Relaxed structures from a DFT study of an N vacancy near the interface of Si4O5N2 on Si(001)

They can include metastable forms and reference structures, such as a clean host or a free molecule. Learned potentials proposed many of the starting structures, and made any amorphous part.

A periodic cell (H6N21O54Si154, net moment 1 μB), relaxed in r2SCAN:
235
Lattice="11.5491 0 0 0 11.5491 0 -0.5436 -0.5228 28.8671" pbc="T T T"
O 10.914 7.279 0.165
O 0.395 11.338 0.306
O 3.303 11.314 0.327
Si 10.301 11.402 0.515
Si 2.187 3.547 0.633
Si 9.301 3.831 0.557
O 5.146 6.018 0.588
Si 4.946 11.245 0.629
Si 4.569 7.529 0.653
Si 5.187 3.277 0.817
Si 9.47 7.435 1.007
Si 2.269 7.581 1.014
Si 1.846 11.342 1.125
Si 9.561 1.781 1.811
O 5.553 8.064 1.838
Si 5.468 5.227 2.032
Si 1.789 5.514 2.013
Si 9.553 9.565 1.969
Si 5.483 1.454 2.132
Si 1.835 1.823 2.225
Si 9.381 5.501 2.223
Si 5.535 9.655 2.288
Si 1.819 9.413 2.382
Si 7.582 1.716 3.261
Si 11.353 1.854 3.41
Si 11.404 5.55 3.425
Si 7.389 5.594 3.411
Si 7.616 9.643 3.393
Si 3.645 5.552 3.501
Si 11.34 9.447 3.519
Si 3.694 1.721 3.627
Si 3.69 9.558 3.742
Si 7.496 3.643 4.734
Si 7.498 7.599 4.703
Si 7.581 -0.071 4.817
Si 11.356 7.489 4.813
Si 11.363 11.443 4.783
Si 3.698 3.682 4.915
Si 11.379 3.697 4.859
Si 3.698 7.504 4.875
Si 3.64 11.444 5.05
Si 9.407 7.527 6.136
Si 9.476 -0.108 6.192
Si 1.746 3.679 6.238
Si 5.644 3.669 6.217
Si 9.414 3.696 6.162
Si 1.735 7.528 6.189
Si 5.642 7.549 6.186
Si 5.657 11.423 6.222
Si 1.667 11.432 6.254
Si 9.42 5.625 7.54
Si 1.708 9.472 7.535
Si 9.444 9.476 7.508
Si 1.724 1.778 7.614
Si 5.628 1.764 7.596
Si 9.455 1.791 7.571
Si 1.745 5.624 7.582
Si 5.653 5.622 7.558
Si 5.619 9.478 7.553
Si 3.68 1.752 8.922
Si 7.539 1.761 8.947
Si 3.7 5.632 8.917
Si 11.353 5.63 8.929
Si 3.648 9.495 8.871
Si 7.541 9.49 8.913
Si 11.355 9.486 8.905
Si 11.365 1.78 8.96
Si 7.541 5.629 8.955
Si -0.175 -0.159 10.314
Si 3.66 -0.168 10.284
Si 7.529 -0.157 10.325
Si -0.174 3.695 10.299
Si 3.688 3.677 10.262
Si 7.533 3.682 10.284
Si -0.177 7.588 10.272
Si 3.661 7.596 10.255
Si 7.54 7.585 10.286
Si 9.446 3.639 11.635
Si 1.774 3.663 11.637
Si 5.603 3.692 11.628
Si 9.469 7.614 11.643
Si 5.587 7.663 11.607
Si 1.764 -0.167 11.688
Si 5.566 -0.156 11.662
Si 9.46 -0.148 11.693
Si 1.744 7.56 11.651
Si 5.533 5.701 12.849
Si 9.485 5.616 12.851
Si 5.573 1.767 13.012
Si 1.75 5.592 12.964
Si 1.751 1.762 13.062
Si 9.457 1.757 13.087
Si 1.8 9.462 13.074
Si 5.624 9.526 13.108
Si 9.46 9.508 13.093
Si 7.514 5.774 14.04
Si -0.213 5.434 14.263
Si 3.686 5.691 14.31
Si 7.477 1.724 14.396
Si 3.684 1.836 14.427
Si -0.137 9.435 14.421
Si -0.157 1.709 14.475
Si 3.713 9.456 14.508
Si 7.559 9.634 14.524
Si 7.304 3.864 15.29
Si -0.126 7.368 15.529
Si 7.529 7.55 15.582
Si 3.583 3.83 15.747
Si 3.768 -0.098 15.77
Si -0.112 -0.235 15.863
Si -0.279 3.616 15.869
Si 3.729 7.492 15.88
Si 7.63 -0.013 16.085
Si 9.025 3.84 16.769
Si 5.588 4.474 16.79
Si 9.482 7.069 16.767
Si 1.675 6.924 16.948
H 1.806 1.713 17.034
Si 5.783 6.823 16.951
Si 1.858 0.215 17.067
Si 1.689 4.414 17.092
Si 5.552 -0.042 17.308
N 9.272 5.415 17.416
Si 9.713 -0.028 17.479
O 8.22 2.75 17.79
O 1.361 7.921 18.232
O 5.969 3.972 18.341
O 5.271 10.148 18.25
N 5.516 1.357 18.389
N 9.781 7.621 18.399
O 10.249 1.143 18.526
O 6.315 7.025 18.499
O 9.507 10.238 18.453
Si 6.794 2.598 18.592
O 1.997 3.791 18.587
Si 9.7 5.999 18.944
Si 2.079 0.098 19.408
Si 9.456 8.936 19.408
O 11.135 5.454 19.462
O 3.476 8.492 19.6
Si 4.437 9.814 19.633
Si 4.321 1.329 19.716
Si 1.843 8.399 19.698
Si 7.168 7.074 19.883
Si 10.88 1.34 20.031
N 1.05 1.57 19.963
N 7.883 8.658 20.041
O 7.269 2.312 20.099
Si 1.906 3.122 20.069
N 8.486 5.91 20.122
N 1.362 10.079 20.081
N 3.47 2.635 20.637
O 1.328 7.147 20.686
O 10.523 9.034 20.683
O 7.517 -0.309 20.788
Si 0.422 5.751 20.829
O 5.471 9.547 20.845
O 10.658 -0.007 20.887
O 10.063 2.464 20.886
H 6.167 6.854 20.925
O 1.306 4.36 21.018
Si 7.07 9.715 21.09
Si 0.006 10.231 21.147
N 5.224 1.018 21.246
Si 6.921 1.152 21.193
Si 8.996 5.632 21.735
H 2.792 0.555 22.011
Si 3.825 1.613 22.047
N 10.722 5.887 22.034
Si 9.156 2.634 22.245
O 8.592 4.145 22.226
O 7.85 1.66 22.425
O 8.082 6.679 22.567
O 7.382 9.274 22.63
O 0.573 10.376 22.668
Si 7.241 7.817 23.333
O 5.646 7.459 23.368
O 10.076 2.377 23.542
O 3.956 2 23.622
H 1.285 4.781 23.701
Si 10.944 6.165 23.721
O 10.78 7.748 24.078
Si 1.007 10.889 24.164
H 7.074 4.375 24.335
N 0.85 5.468 24.303
O 3.225 8.095 24.337
O 2.519 -0.078 24.367
O 9.642 5.525 24.466
O 0.049 0.557 24.617
Si 4.708 7.52 24.686
Si 3.588 1.022 24.911
Si 10.462 1.657 24.93
N 7.833 7.739 24.938
N 0.872 9.483 25.128
N 7.108 4.943 25.171
Si 8.381 6.076 25.327
O 4.919 0.258 25.423
O 4.604 6.029 25.36
Si 10.9 8.754 25.351
O 9.785 9.914 25.444
Si 2.193 8.502 25.543
O 9.207 0.915 25.635
N 5.374 8.618 25.83
O 10.988 2.799 25.938
Si 1.345 5.548 25.956
Si 7.055 8.824 26.049
N 7.27 10.545 26.035
O 3.036 1.95 26.115
Si 5.729 5.143 26.162
O 1.812 7.074 26.216
Si 8.896 11.007 26.262
O 2.475 4.467 26.378
Si 5.932 -0.087 26.662
O 10.88 7.91 26.726
O 2.953 9.381 26.656
N 5.094 3.671 26.787
Si 3.4 3.284 27.001
N 0.001 5.251 26.999
N 8.867 6.146 26.952
Si 4.446 9.101 27.178
O 6.487 1.296 27.302
Si -0.402 3.608 27.323
O 6.288 6.031 27.414
Si 10.457 6.504 27.427
O 7.449 8.374 27.567
Si 6.075 2.752 27.924
N 5.095 10.537 27.887
O 9.216 10.992 27.854
Si 7.621 6.786 27.955
O 0.719 2.821 28.172
O 4.367 7.886 28.223
O 9.885 3.574 28.301
O 7.426 3.446 28.478
H 1.207 7.308 28.527
N 3.184 2.98 28.716

A periodic cell (H6N21O54Si154, charge +1), relaxed in r2SCAN:
235
Lattice="11.5491 0 0 0 11.5491 0 -0.5436 -0.5228 28.8671" pbc="T T T"
O 10.894 7.286 0.18
O 0.381 11.34 0.298
O 3.29 11.314 0.317
Si 10.287 11.402 0.513
Si 2.201 3.536 0.622
Si 9.287 3.834 0.58
O 5.132 6.021 0.577
Si 4.555 7.533 0.645
Si 4.933 11.253 0.617
Si 5.202 3.279 0.804
Si 9.448 7.437 1.019
Si 2.259 7.581 1.016
Si 1.833 11.34 1.118
Si 9.552 1.779 1.814
O 5.557 8.071 1.814
Si 5.459 5.232 2.022
Si 1.787 5.507 2.003
Si 9.542 9.569 1.972
Si 5.484 1.457 2.121
Si 1.834 1.821 2.219
Si 9.357 5.504 2.24
Si 5.532 9.659 2.273
Si 1.811 9.415 2.381
Si 7.577 1.715 3.262
Si 11.352 1.856 3.405
Si 11.398 5.546 3.416
Si 7.37 5.601 3.42
Si 7.607 9.648 3.393
Si 3.641 5.552 3.494
Si 11.334 9.448 3.517
Si 3.697 1.723 3.618
Si 3.69 9.56 3.732
Si 7.491 3.644 4.734
Si 7.492 7.606 4.706
Si 7.58 -0.069 4.819
Si 11.356 7.487 4.806
Si 11.364 11.446 4.779
Si 3.703 3.682 4.909
Si 11.378 3.697 4.855
Si 3.701 7.506 4.866
Si 3.647 11.445 5.042
Si 9.408 7.527 6.131
Si 9.479 -0.105 6.189
Si 1.749 3.679 6.228
Si 5.645 3.67 6.219
Si 9.415 3.698 6.158
Si 1.738 7.529 6.178
Si 5.64 7.553 6.188
Si 1.673 11.434 6.245
Si 5.66 11.426 6.223
Si 9.425 5.626 7.536
Si 1.714 9.473 7.525
Si 9.451 9.477 7.502
Si 1.732 1.779 7.606
Si 5.634 1.766 7.598
Si 9.461 1.793 7.569
Si 1.754 5.624 7.568
Si 5.659 5.625 7.559
Si 5.624 9.481 7.553
Si 3.685 1.755 8.92
Si 7.548 1.764 8.949
Si 3.703 5.634 8.911
Si 11.365 5.629 8.914
Si 3.652 9.497 8.864
Si 7.551 9.492 8.909
Si 11.365 9.487 8.895
Si 11.375 1.781 8.953
Si 7.55 5.632 8.957
Si 3.665 7.599 10.247
Si -0.16 -0.16 10.305
Si 3.668 -0.168 10.278
Si 7.544 -0.157 10.323
Si -0.157 3.699 10.289
Si 3.696 3.681 10.258
Si 7.546 3.684 10.289
Si -0.161 7.585 10.257
Si 7.555 7.59 10.288
Si 9.471 3.647 11.631
Si 1.786 3.667 11.635
Si 5.61 3.698 11.626
Si 1.75 7.566 11.647
Si 9.498 7.609 11.636
Si 5.591 7.663 11.594
Si 1.775 -0.168 11.685
Si 5.576 -0.158 11.653
Si 9.482 -0.15 11.688
Si 5.545 5.71 12.846
Si 9.505 5.619 12.856
Si 5.582 1.765 13
Si 1.764 5.6 12.958
Si 1.765 1.76 13.055
Si 9.492 1.759 13.074
Si 1.81 9.465 13.078
Si 5.627 9.521 13.094
Si 9.505 9.501 13.083
Si 7.526 5.774 14.036
Si -0.189 5.453 14.268
Si 3.697 5.709 14.305
Si 7.504 1.736 14.355
Si 3.693 1.838 14.423
Si -0.128 1.719 14.484
Si 3.72 9.449 14.513
Si -0.107 9.456 14.456
Si 7.586 9.583 14.466
Si 7.317 3.861 15.282
Si -0.1 7.379 15.55
Si 7.551 7.536 15.595
Si 3.597 3.843 15.725
Si 3.794 -0.1 15.773
Si -0.079 -0.2 15.922
Si -0.252 3.631 15.866
Si 3.754 7.492 15.899
Si 7.685 -0.06 15.953
Si 9.049 3.854 16.746
Si 5.594 4.447 16.789
Si 9.509 7.064 16.78
H 1.878 1.786 17.028
Si 5.808 6.801 16.967
Si 1.698 6.972 16.984
Si 1.915 0.298 17.128
Si 1.72 4.426 17.086
Si 5.677 -0.144 17.173
Si 9.645 -0.077 17.44
N 9.303 5.41 17.426
O 8.229 2.788 17.768
O 5.414 10.009 18.084
O 1.383 8.039 18.234
N 5.689 1.201 18.346
O 5.908 3.869 18.335
N 9.819 7.599 18.421
O 9.496 10.176 18.404
O 6.34 6.982 18.522
O 9.937 1.097 18.567
Si 6.833 2.56 18.574
O 2.065 3.698 18.559
Si 9.735 5.979 18.957
Si 9.454 8.912 19.403
Si 1.728 0.306 19.514
O -0.363 5.439 19.47
Si 4.585 9.996 19.507
Si 4.599 0.852 19.649
O 3.412 8.868 19.589
Si 1.814 8.549 19.702
N 0.644 1.665 19.891
Si 7.19 7.063 19.904
Si 1.721 3.007 19.967
Si 10.529 1.358 20.052
O 7.313 2.315 20.09
N 8.523 5.904 20.14
N 7.891 8.658 20.054
N 1.232 10.243 20.124
N 3.021 1.574 20.302
O 1.37 7.204 20.654
O 10.497 9.046 20.697
Si 0.488 5.766 20.821
O 5.515 9.626 20.78
O 7.562 -0.271 20.852
O 9.862 2.531 20.929
H 6.19 6.842 20.947
O 10.457 0.025 20.962
O 1.396 4.316 20.957
Si 7.105 9.737 21.102
N 5.303 1.151 21.226
Si 6.997 1.206 21.232
Si -0.132 10.299 21.21
Si 9.029 5.676 21.759
Si 3.802 1.073 21.991
N 10.781 5.87 22.036
H 3.263 -0.287 22.106
O 8.551 4.237 22.331
Si 9.088 2.724 22.356
O 7.793 1.745 22.523
O 8.144 6.775 22.547
O 7.363 9.31 22.648
O 0.464 10.445 22.709
Si 7.245 7.844 23.347
O 3.741 1.804 23.432
O 5.652 7.47 23.363
O 10.07 2.416 23.583
Si 10.965 6.168 23.737
H 1.23 4.703 23.777
O 10.78 7.752 24.069
Si 0.922 10.893 24.227
H 7.061 4.416 24.304
N 0.864 5.471 24.325
O 3.207 8.099 24.327
O 2.445 -0.133 24.424
O 9.646 5.544 24.466
O 0.012 0.59 24.687
Si 4.694 7.523 24.676
Si 3.519 0.99 24.885
N 7.831 7.749 24.948
Si 10.416 1.683 24.984
N 0.828 9.472 25.144
N 7.104 4.957 25.156
O 4.596 6.027 25.336
Si 8.38 6.082 25.335
O 4.885 0.276 25.378
Si 10.858 8.744 25.36
O 9.759 9.923 25.434
Si 2.173 8.512 25.537
O 9.15 0.924 25.638
N 5.354 8.618 25.823
O 3.02 2.009 26.025
O 10.915 2.83 25.986
Si 1.342 5.563 25.986
N 7.239 10.545 26.022
Si 5.723 5.151 26.149
Si 7.033 8.824 26.058
O 1.793 7.094 26.222
Si 8.861 11.007 26.264
O 2.48 4.495 26.405
Si 5.897 -0.081 26.633
O 2.936 9.404 26.634
O 10.84 7.906 26.731
N 5.096 3.674 26.768
Si 3.405 3.295 26.987
N 0 5.264 27.025
N 8.852 6.137 26.962
Si 4.421 9.107 27.168
O 6.459 1.3 27.263
Si -0.405 3.627 27.368
O 6.273 6.038 27.403
Si 10.439 6.503 27.447
O 7.431 8.375 27.571
Si 6.083 2.756 27.905
N 5.068 10.549 27.863
O 9.194 10.986 27.85
Si 7.605 6.786 27.962
O 0.739 2.812 28.153
O 4.334 7.89 28.207
O 7.458 3.426 28.43
O 9.925 3.623 28.394
H 1.193 7.313 28.531
N 3.197 2.955 28.694

A periodic cell (H6N21O54Si154, charge +1), relaxed in r2SCAN:
235
Lattice="11.5491 0 0 0 11.5491 0 -0.5436 -0.5228 28.8671" pbc="T T T"
O 10.923 7.28 0.164
O 0.397 11.346 0.305
O 3.305 11.321 0.32
Si 10.305 11.405 0.519
Si 2.191 3.554 0.638
Si 9.309 3.833 0.556
O 5.156 6.024 0.589
Si 4.946 11.249 0.627
Si 4.574 7.533 0.653
Si 5.192 3.282 0.824
Si 9.478 7.438 1.007
Si 2.274 7.589 1.01
Si 1.849 11.349 1.122
Si 9.561 1.786 1.812
O 5.549 8.071 1.844
Si 5.472 5.235 2.035
Si 1.791 5.524 2.012
Si 9.554 9.57 1.969
Si 5.482 1.457 2.135
Si 1.836 1.829 2.226
Si 9.385 5.504 2.223
Si 5.532 9.662 2.29
Si 1.819 9.421 2.38
Si 7.58 1.724 3.261
Si 11.353 1.863 3.41
Si 7.392 5.604 3.411
Si 11.406 5.561 3.426
Si 7.615 9.652 3.392
Si 3.645 5.563 3.501
Si 11.341 9.455 3.518
Si 3.692 1.729 3.63
Si 3.686 9.57 3.744
Si 7.491 3.653 4.732
Si 7.495 7.61 4.703
Si 7.577 -0.062 4.817
Si 11.352 7.5 4.814
Si 11.358 11.453 4.783
Si 3.692 3.692 4.915
Si 11.376 3.707 4.858
Si 3.691 7.516 4.876
Si 3.632 11.454 5.054
Si 9.402 7.541 6.136
Si 9.471 -0.096 6.192
Si 1.739 3.691 6.239
Si 5.638 3.681 6.214
Si 9.409 3.709 6.159
Si 1.728 7.542 6.192
Si 5.636 7.562 6.184
Si 5.651 11.435 6.221
Si 1.657 -0.103 6.259
Si 9.411 5.638 7.537
Si 1.694 9.486 7.541
Si 9.435 9.491 7.51
Si 1.711 1.794 7.621
Si 5.618 1.778 7.593
Si 9.445 1.805 7.569
Si 1.735 5.637 7.582
Si 5.644 5.635 7.553
Si 5.609 9.491 7.552
Si 3.672 1.768 8.921
Si 7.528 1.777 8.943
Si 3.691 5.646 8.914
Si 11.34 5.645 8.928
Si 3.638 9.51 8.871
Si 7.53 9.507 8.912
Si 11.341 9.505 8.913
Si 11.347 1.8 8.966
Si 7.53 5.644 8.95
Si 3.648 -0.151 10.284
Si 7.514 -0.138 10.322
Si 11.353 -0.136 10.324
Si 3.677 3.694 10.26
Si 7.517 3.699 10.279
Si 11.354 3.718 10.307
Si 3.647 7.61 10.251
Si 7.526 7.599 10.28
Si 11.353 7.6 10.274
Si 1.761 3.677 11.632
Si 5.593 3.71 11.627
Si 9.417 3.669 11.644
Si 1.728 7.574 11.645
Si 9.447 7.627 11.646
Si 5.574 7.681 11.6
Si 1.75 -0.139 11.686
Si 5.555 -0.135 11.661
Si 9.433 -0.123 11.704
Si 5.523 5.723 12.845
Si 9.447 5.641 12.875
Si 5.556 1.788 13.013
Si 1.724 5.604 12.957
Si 1.74 1.787 13.068
Si 9.428 1.79 13.095
Si 1.776 9.482 13.055
Si 5.613 9.543 13.1
Si 9.434 9.521 13.091
Si 7.473 5.807 14.083
Si -0.235 5.436 14.262
Si 3.67 5.697 14.29
Si 7.446 1.762 14.413
Si 3.677 1.866 14.438
Si -0.158 9.452 14.404
Si -0.177 1.73 14.466
Si 3.69 9.495 14.477
Si 7.539 9.654 14.533
Si 7.257 3.901 15.334
Si -0.153 7.383 15.503
Si 7.498 7.588 15.645
Si -0.14 -0.217 15.839
Si 3.74 -0.08 15.765
Si 3.573 3.869 15.764
Si 3.658 7.525 15.821
Si 11.246 3.62 15.875
Si 7.618 0.006 16.081
Si 8.998 3.832 16.783
Si 9.478 7.068 16.763
Si 5.558 4.52 16.871
Si 1.632 6.936 16.934
Si 5.672 6.915 16.947
Si 1.819 0.221 17.048
H 1.794 1.721 17.044
Si 1.667 4.427 17.094
Si 5.538 -0.063 17.281
N 9.265 5.414 17.416
Si 9.707 -0.026 17.472
O 8.183 2.754 17.82
O 5.266 10.051 18.13
O 1.344 7.96 18.208
N 5.505 1.301 18.411
O 5.928 3.959 18.399
N 9.82 7.608 18.394
O 9.54 10.226 18.447
O 10.239 1.143 18.523
Si 6.76 2.575 18.619
O 2.013 3.809 18.585
O 5.982 7.518 18.664
Si 9.739 5.987 18.928
Si 5.036 8.89 19.218
Si 2.068 0.116 19.382
O 3.548 8.35 19.444
Si 9.571 8.93 19.403
O 11.161 5.439 19.462
Si 4.32 1.243 19.744
Si 1.919 8.38 19.657
N 1.064 1.577 19.936
Si 10.896 1.323 20.018
Si 7.271 7.109 20.012
O 7.216 2.304 20.133
Si 1.938 3.121 20.059
N 8.503 5.89 20.097
N 8.011 8.651 20.096
N 1.506 10.06 20.085
N 3.497 2.6 20.612
O 1.399 7.126 20.647
O 10.658 9.002 20.647
O 5.588 9.353 20.656
O 7.508 -0.313 20.789
O 10.743 -0.056 20.837
Si 0.465 5.747 20.823
O 10.057 2.409 20.896
H 6.193 6.789 20.934
O 1.337 4.351 21.019
Si 7.126 9.71 21.098
Si 0.124 10.211 21.135
Si 6.889 1.138 21.224
N 5.197 0.931 21.281
Si 9.027 5.621 21.741
H 2.732 0.595 22.037
N 10.747 5.898 22.017
Si 3.81 1.602 22.06
O 8.606 4.134 22.198
Si 9.152 2.611 22.253
O 7.836 1.65 22.441
O 8.082 6.71 22.498
O 7.356 9.28 22.642
O 0.647 10.367 22.658
Si 7.242 7.809 23.343
O 5.651 7.443 23.358
O 3.965 2.008 23.625
O 10.068 2.379 23.55
H 1.233 4.712 23.729
Si 10.961 6.171 23.719
O 10.8 7.75 24.077
Si 1.038 10.891 24.169
N 0.858 5.462 24.297
O 3.237 8.092 24.33
O 2.543 -0.076 24.381
H 7.096 4.336 24.353
O 9.626 5.534 24.413
O 0.059 0.554 24.584
Si 4.715 7.512 24.687
Si 3.608 1.03 24.923
Si 10.477 1.651 24.933
N 7.846 7.73 24.93
N 0.886 9.486 25.128
N 7.114 4.939 25.164
Si 8.39 6.064 25.328
O 4.943 0.27 25.423
O 4.614 6.021 25.356
Si 10.916 8.756 25.356
O 9.794 9.909 25.442
Si 2.207 8.5 25.541
O 9.226 0.909 25.639
N 5.388 8.613 25.823
O 11.013 2.794 25.932
Si 1.354 5.544 25.956
Si 7.067 8.823 26.047
N 7.282 10.543 26.031
O 3.046 1.952 26.123
Si 5.737 5.136 26.163
O 1.816 7.072 26.202
Si 8.907 11.002 26.267
O 2.486 4.465 26.373
Si 5.947 -0.084 26.667
O 10.893 7.908 26.725
O 2.969 9.376 26.651
N 5.103 3.667 26.79
N 8.884 6.14 26.944
Si 3.408 3.287 27.01
N 0.009 5.246 26.995
Si 4.461 9.098 27.177
O 6.504 1.296 27.312
Si -0.392 3.602 27.323
O 6.303 6.032 27.403
Si 10.472 6.503 27.429
O 7.471 8.369 27.556
Si 6.083 2.752 27.933
N 5.105 10.536 27.885
O 9.22 10.986 27.857
Si 7.636 6.781 27.952
O 0.729 2.82 28.174
O 4.384 7.883 28.219
O 9.887 3.566 28.29
O 7.431 3.456 28.481
H 1.213 7.316 28.522
N 3.19 2.989 28.722

A periodic cell (H6N21O54Si154, charge +1), relaxed in r2SCAN:
235
Lattice="11.5491 0 0 0 11.5491 0 -0.5436 -0.5228 28.8671" pbc="T T T"
O 10.916 7.295 0.169
O 3.309 11.327 0.32
O 0.402 11.353 0.298
Si 10.308 11.417 0.504
Si 2.204 3.556 0.647
Si 9.302 3.844 0.568
O 5.154 6.029 0.585
Si 4.575 7.54 0.649
Si 4.951 11.259 0.624
Si 5.205 3.288 0.819
Si 9.472 7.449 1.011
Si 2.277 7.59 1.013
Si 1.852 11.353 1.119
Si 9.567 1.791 1.809
O 5.564 8.077 1.829
Si 5.477 5.24 2.03
Si 1.799 5.526 2.015
Si 9.559 9.582 1.963
Si 5.494 1.463 2.131
Si 1.846 1.83 2.229
Si 9.382 5.515 2.229
Si 5.543 9.667 2.281
Si 1.826 9.425 2.377
Si 7.591 1.724 3.26
Si 11.361 1.863 3.407
Si 7.393 5.607 3.415
Si 11.411 5.56 3.422
Si 7.622 9.656 3.389
Si 3.656 5.564 3.5
Si 11.347 9.458 3.512
Si 3.706 1.729 3.627
Si 3.698 9.569 3.735
Si 7.503 3.653 4.731
Si 7.505 7.613 4.701
Si 7.59 -0.061 4.816
Si 11.364 7.5 4.807
Si 11.372 11.453 4.778
Si 3.709 3.691 4.912
Si 11.387 3.706 4.855
Si 3.708 7.516 4.87
Si 3.652 11.452 5.047
Si 9.415 7.536 6.13
Si 1.676 -0.109 6.248
Si 9.486 -0.1 6.187
Si 1.755 3.688 6.231
Si 5.653 3.677 6.215
Si 9.422 3.705 6.157
Si 1.744 7.538 6.181
Si 5.65 7.56 6.183
Si 5.667 11.432 6.22
Si 9.429 5.634 7.533
Si 1.718 9.48 7.529
Si 5.628 9.487 7.549
Si 9.454 9.484 7.502
Si 1.734 1.786 7.607
Si 5.638 1.773 7.593
Si 9.465 1.799 7.565
Si 1.755 5.633 7.573
Si 5.662 5.632 7.553
Si 3.69 1.761 8.916
Si 7.551 1.767 8.941
Si 3.708 5.64 8.911
Si 11.363 5.638 8.918
Si 3.657 9.502 8.864
Si 7.552 9.497 8.905
Si 11.366 9.492 8.896
Si 11.375 1.788 8.953
Si 7.552 5.637 8.95
Si 3.67 7.604 10.248
Si -0.164 -0.154 10.304
Si 3.67 -0.161 10.276
Si 7.541 -0.152 10.317
Si -0.164 3.704 10.288
Si 3.697 3.686 10.256
Si 7.544 3.688 10.278
Si -0.165 7.594 10.264
Si 7.552 7.593 10.279
Si 1.781 3.674 11.627
Si 5.614 3.699 11.62
Si 9.459 3.651 11.627
Si 1.754 7.568 11.645
Si 9.483 7.617 11.634
Si 5.598 7.665 11.597
Si 1.773 -0.162 11.678
Si 5.578 -0.153 11.651
Si 9.473 -0.146 11.684
Si 9.495 5.624 12.848
Si 5.552 5.707 12.842
Si 1.755 1.768 13.045
Si 5.584 1.769 13
Si 1.762 5.6 12.957
Si 9.466 1.761 13.069
Si 1.811 9.471 13.068
Si 5.635 9.528 13.093
Si 9.476 9.509 13.084
Si 7.527 5.781 14.044
Si -0.201 5.452 14.256
Si 3.703 5.693 14.295
Si 7.492 1.737 14.379
Si 3.686 1.849 14.405
Si -0.123 9.436 14.422
Si -0.15 1.727 14.462
Si 3.727 9.447 14.497
Si 7.572 9.619 14.504
Si 7.322 3.867 15.292
Si -0.112 7.375 15.543
Si 7.543 7.552 15.596
Si 3.801 -0.092 15.741
Si 3.603 3.832 15.733
Si -0.145 -0.22 15.858
Si -0.27 3.632 15.852
Si 3.751 7.485 15.871
Si 7.648 -0.022 16.037
Si 9.047 3.862 16.765
Si 5.604 4.459 16.793
Si 9.497 7.084 16.783
Si 1.705 6.914 16.936
Si 1.869 0.238 16.997
Si 5.793 6.808 16.954
H 1.835 1.726 17.096
Si 1.702 4.399 17.063
Si 5.601 -0.04 17.259
N 9.287 5.43 17.426
Si 9.67 -0.04 17.483
O 8.257 2.774 17.801
O 1.432 7.923 18.228
O 5.261 10.157 18.198
O 5.974 3.947 18.349
N 5.61 1.313 18.408
N 9.795 7.632 18.426
O 1.997 3.701 18.538
O 6.292 6.982 18.516
O 9.484 10.23 18.466
O 10.159 1.125 18.565
Si 6.847 2.608 18.611
Si 9.71 6.004 18.958
Si 1.679 0.023 19.331
Si 9.394 8.931 19.422
O 11.152 5.448 19.462
Si 4.464 10.067 19.623
Si 1.792 8.438 19.702
O 3.374 8.86 19.667
Si 4.524 1.159 19.77
N 0.935 1.521 19.939
Si 7.143 7.059 19.898
Si 1.896 3.035 20.006
N 7.811 8.665 20.024
N 1.133 10.084 20.048
Si 10.753 1.35 20.069
O 7.325 2.321 20.12
N 8.494 5.922 20.133
N 3.416 2.347 20.522
O 1.348 7.15 20.673
O 7.583 -0.292 20.806
Si 0.455 5.719 20.823
O 10.385 9.044 20.763
O 5.45 9.707 20.845
O 10.055 2.539 20.91
H 6.148 6.832 20.945
O 10.537 0.03 20.971
O 1.358 4.307 20.959
Si 7.061 9.748 21.096
Si 7.025 1.174 21.242
Si -0.151 10.24 21.225
N 5.339 1.064 21.334
Si 9.015 5.662 21.748
H 2.946 0.307 22.014
Si 3.841 1.482 22.05
N 10.758 5.867 22.034
Si 9.191 2.701 22.304
O 8.583 4.19 22.264
O 7.929 1.681 22.477
O 8.116 6.738 22.551
O 7.359 9.297 22.628
O 0.536 10.388 22.681
Si 7.245 7.838 23.341
O 5.653 7.465 23.365
O 3.875 1.985 23.587
O 10.141 2.448 23.569
Si 10.965 6.169 23.73
H 1.207 4.681 23.774
O 10.805 7.756 24.067
Si 0.992 10.897 24.191
H 7.075 4.398 24.326
N 0.867 5.468 24.311
O 3.229 8.107 24.331
O 2.505 -0.083 24.378
O 9.644 5.546 24.456
O 0.048 0.576 24.624
Si 4.71 7.529 24.686
Si 3.568 1.027 24.92
N 7.843 7.757 24.938
Si 10.473 1.683 24.955
N 0.869 9.489 25.134
N 7.111 4.961 25.164
Si 8.386 6.089 25.331
O 4.917 0.282 25.407
O 4.606 6.037 25.355
Si 10.896 8.758 25.35
O 9.788 9.928 25.426
Si 2.198 8.512 25.542
O 9.202 0.931 25.613
N 5.378 8.629 25.825
O 10.996 2.808 25.973
Si 1.353 5.558 25.971
N 7.271 10.559 26.024
O 3.029 1.97 26.111
Si 7.057 8.838 26.052
Si 5.732 5.155 26.161
O 1.809 7.088 26.21
Si 8.897 11.021 26.25
O 2.483 4.481 26.392
O 2.958 9.397 26.648
Si 5.931 -0.072 26.651
O 10.872 7.916 26.721
N 5.1 3.68 26.783
Si 3.408 3.297 27.011
N 0.01 5.264 27.014
N 8.87 6.154 26.954
Si 4.449 9.113 27.174
O 6.492 1.31 27.287
Si -0.389 3.625 27.354
O 6.291 6.045 27.409
Si 10.459 6.513 27.435
O 7.454 8.386 27.566
O 9.229 11.009 27.838
Si 6.087 2.763 27.921
N 5.097 10.552 27.876
Si 7.624 6.797 27.958
O 0.735 2.83 28.187
O 4.367 7.897 28.216
O 9.902 3.603 28.332
O 7.443 3.454 28.464
H 1.212 7.315 28.526
N 3.199 2.986 28.721
